Relaxed point defects in MoIr (Pmma)

Each is one defect in a periodic cell, named by the atoms that it adds and removes. Nearby atoms may have rearranged, and its site needn't be the most stable one. Unless it was free, the lattice is the bulk crystal's, which may come from another functional.

Y in place of one Mo atom (Ir24Mo23Y), relaxed in r2SCAN:
48
Lattice="0 8.2791 -4.8191 0 8.2791 4.8191 8.8599 0 4.8191" pbc="T T T"
Y 1.113 8.282 -3.935
Ir 1.113 4.144 -1.557
Ir 1.113 12.42 -1.557
Ir 1.113 6.867 -1.503
Ir 1.113 9.697 -1.503
Mo 3.325 5.504 -0.82
Mo 3.315 8.282 -0.842
Mo 3.325 11.06 -0.82
Mo 1.113 2.883 0.84
Mo 1.113 5.512 0.836
Mo 5.549 5.515 0.819
Mo 1.113 8.282 0.84
Mo 5.547 8.282 0.818
Mo 5.549 11.049 0.819
Mo 1.113 11.052 0.836
Mo 1.113 13.681 0.84
Ir 3.338 6.902 1.546
Ir 3.338 9.662 1.547
Ir 3.399 1.424 1.575
Ir 3.339 4.157 1.568
Ir 7.686 6.861 1.575
Ir 7.686 9.703 1.575
Ir 3.338 12.407 1.568
Ir 3.399 15.14 1.575
Ir 1.113 6.881 3.207
Ir 1.113 9.683 3.207
Ir 5.551 1.389 3.26
Ir 5.543 4.143 3.263
Ir 5.534 6.896 3.26
Ir 5.534 9.668 3.26
Ir 5.543 12.421 3.263
Ir 5.551 15.175 3.26
Mo 7.773 2.747 4.002
Mo 3.311 5.538 4.003
Mo 7.76 5.504 4
Mo 3.43 8.282 3.951
Mo 7.77 8.282 3.977
Mo 3.312 11.026 4.003
Mo 7.76 11.06 4
Mo 7.773 13.817 4.002
Mo 5.537 5.515 5.638
Mo 5.538 8.282 5.637
Mo 5.537 11.049 5.638
Ir 7.746 4.157 6.387
Ir 7.748 6.902 6.366
Ir 7.748 9.662 6.366
Ir 7.747 12.407 6.387
Mo 7.655 8.282 8.771

Y in place of one Ir atom (Ir23Mo24Y), relaxed in r2SCAN:
48
Lattice="0 8.2791 -4.8191 0 8.2791 4.8191 8.8599 0 4.8191" pbc="T T T"
Mo 1.107 8.198 -4.077
Ir 1.107 4.119 -1.581
Y 1.107 9.659 -1.587
Ir 1.107 6.855 -1.546
Ir 1.107 12.463 -1.546
Mo 3.311 5.52 -0.809
Mo 3.475 8.209 -0.806
Mo 3.475 11.109 -0.806
Mo 1.107 2.84 0.742
Mo 1.107 5.504 0.83
Mo 5.537 5.519 0.815
Mo 5.536 8.27 0.824
Mo 5.536 11.048 0.824
Mo 1.107 13.814 0.83
Mo 1.107 8.166 0.93
Mo 1.107 11.152 0.93
Ir 3.283 9.659 1.506
Ir 3.354 1.38 1.564
Ir 3.312 4.127 1.575
Ir 3.338 6.893 1.575
Ir 7.762 6.912 1.575
Ir 7.721 9.659 1.564
Ir 3.338 12.425 1.575
Ir 3.312 15.191 1.575
Ir 5.573 1.38 3.224
Ir 5.551 4.148 3.246
Ir 1.107 6.919 3.238
Ir 5.524 6.891 3.246
Ir 1.107 9.659 3.24
Ir 5.502 9.659 3.224
Ir 5.524 12.427 3.246
Ir 5.551 15.17 3.246
Mo 7.748 2.752 3.992
Mo 3.311 5.518 4.01
Mo 7.763 5.52 4.01
Mo 7.6 8.209 4.013
Mo 3.327 8.287 3.992
Mo 3.327 11.031 3.992
Mo 7.6 11.109 4.013
Mo 7.763 13.797 4.01
Mo 5.537 5.519 5.634
Mo 5.539 8.27 5.643
Mo 5.539 11.048 5.643
Ir 7.792 9.659 6.325
Ir 7.762 4.127 6.394
Ir 7.737 6.893 6.394
Ir 7.737 12.425 6.394
Mo 7.748 8.287 8.811
